Relaxed structures from a DFT study of the aqueous equilibrium [Ru(NO3)2(H2O)4]⁺ + NO3⁻ ⇌ [Ru(NO3)3(H2O)3] + H2O; ligand, in any protonation state: nitrate

They can include metastable forms and fragments. Learned potentials proposed many of the starting structures.

A dissolved species (6 H, 3 N, 12 O and 1 Ru atoms, doublet), relaxed in B3LYP-D4 in a continuum of water:
22
pbc="F F F"
Ru 0.176 0.389 0.025
O -0.928 -1.277 0.253
N -2.199 -1.412 -0.058
O -2.837 -0.447 -0.476
O -2.672 -2.527 0.094
O 0.164 0.692 2.025
N 0.574 -0.146 2.952
O 1.144 -1.188 2.63
O 0.352 0.179 4.107
O -0.052 0.384 -1.982
N 0.238 -0.61 -2.794
O -0.047 -0.442 -3.97
O 0.759 -1.631 -2.352
O 1.462 1.987 -0.144
O 1.829 -0.885 0.037
O -1.38 1.791 -0.057
H -1.503 2.291 0.769
H 1.195 2.696 -0.756
H 1.842 -1.342 0.904
H 2.39 1.768 -0.342
H -2.207 1.285 -0.203
H 1.7 -1.556 -0.663

A dissolved species (6 H, 3 N, 12 O and 1 Ru atoms, doublet), relaxed in B3LYP-D4 in a continuum of water:
22
pbc="F F F"
Ru -0.067 0.084 0.216
O 1.578 0.003 -0.94
N 1.621 -0.326 -2.212
O 2.732 -0.371 -2.716
O 0.582 -0.571 -2.823
O -0.39 -1.9 0.025
N 0.431 -2.861 0.386
O 0.095 -3.995 0.088
O 1.469 -2.59 0.989
O 0.251 2.077 0.412
N -0.557 3.039 0.035
O -1.592 2.772 -0.576
O -0.215 4.175 0.325
O 1.34 -0.015 1.772
O -1.51 0.176 -1.286
O -1.626 0.22 1.551
H 1.63 -0.951 1.824
H 0.982 0.216 2.648
H -1.061 -0.056 -2.126
H -1.783 1.116 -1.352
H -1.441 -0.048 2.469
H -2.469 -0.192 1.292

A dissolved species (6 H, 3 N, 12 O and 1 Ru atoms, doublet), relaxed in B3LYP-D4 in a continuum of water:
22
pbc="F F F"
Ru -0.037 -0.005 0.114
O -0.54 1.934 -0.163
N 0.174 2.988 0.162
O -0.332 4.072 -0.076
O 1.283 2.849 0.679
O -2.086 -0.185 -0.212
N -2.8 -1.256 -0.104
O -4.005 -1.147 -0.302
O -2.269 -2.339 0.189
O 0.086 -0.201 -1.883
N 1.175 -0.426 -2.588
O 2.264 -0.532 -2.027
O 1.018 -0.523 -3.794
O 1.989 0.263 0.54
O 0.332 -1.997 0.316
O -0.356 0.201 2.123
H 2.479 0.026 -0.276
H 0.916 -2.275 1.044
H 0.349 -0.099 2.725
H -1.206 -0.119 2.474
H -0.54 -2.458 0.388
H 2.109 1.228 0.671

A dissolved species (6 H, 3 N, 12 O and 1 Ru atoms, doublet), relaxed in B3LYP-D4 in a continuum of water:
22
pbc="F F F"
Ru 0.028 -0.225 0.021
O -1.279 -1.283 -1.094
N -0.969 -1.997 -2.157
O -1.898 -2.325 -2.875
O 0.203 -2.307 -2.364
O -1.507 1.115 0.231
N -1.535 2.329 -0.238
O -0.592 2.755 -0.914
O -2.523 2.999 0.033
O 1.335 0.864 1.091
N 1.07 1.485 2.226
O 1.898 2.299 2.598
O 0.045 1.21 2.844
O 0.848 0.621 -1.675
O -0.836 -1.104 1.693
O 1.532 -1.667 -0.104
H 0.643 1.581 -1.662
H 1.812 0.515 -1.768
H -0.39 -1.916 1.993
H -0.771 -0.461 2.432
H 1.362 -2.172 -0.931
H 1.522 -2.316 0.622

A dissolved species with 12 outer waters (30 H, 3 N, 24 O and 1 Ru atoms, doublet), relaxed in B3LYP-D4 in a continuum of water:
58
pbc="F F F"
Ru -0.651 -0.075 0.9
O -1.601 -1.898 0.724
N -2.762 -2.199 1.197
O -3.483 -1.328 1.692
O -3.1 -3.383 1.122
O -0.914 0.183 2.89
N -0.889 -0.776 3.8
O -0.76 -1.938 3.448
O -1 -0.408 4.962
O -0.385 0.012 -1.118
N 0.07 -0.96 -1.873
O 0.2 -0.684 -3.07
O 0.345 -2.04 -1.389
O 0.449 1.684 0.965
O 1.099 -1.054 1.229
O -2.405 0.972 0.619
H -2.447 1.923 0.956
H 0.074 2.418 0.389
H 1.131 -2.063 1.137
H 1.364 1.484 0.621
H -3.122 0.468 1.051
H 1.849 -0.628 0.734
O -1.135 -4.733 -2.751
H -1.261 -5.59 -3.185
H -0.549 -4.219 -3.358
O 1.819 4.047 -1.806
H 2.527 4.347 -1.216
H 1.011 4.033 -1.247
O -1.17 2.874 3.805
H -0.291 3.279 3.852
H -1.003 1.932 3.593
O -0.589 3.64 -0.479
H -1.046 3.181 -1.228
H -1.293 3.834 0.178
O 2.716 0.646 0.014
H 3.609 0.921 0.332
H 2.666 0.861 -0.952
O 0.415 -3.209 -4.477
H 0.431 -2.324 -4.061
H 1.341 -3.496 -4.479
O 1.273 -3.639 1.073
H 0.489 -4.1 0.667
H 1.354 -4.011 1.964
O -0.856 -4.922 -0.01
H -0.911 -4.833 -0.991
H -1.635 -4.442 0.33
O -1.627 2.172 -2.517
H -2.589 2.059 -2.48
H -1.263 1.345 -2.142
O -2.456 3.441 1.518
H -3.324 3.84 1.678
H -2.015 3.347 2.406
O 5.179 1.363 0.994
H 5.125 2.148 1.561
H 5.82 1.604 0.306
O 2.409 1.457 -2.566
H 2.147 2.386 -2.35
H 1.622 1.049 -2.962
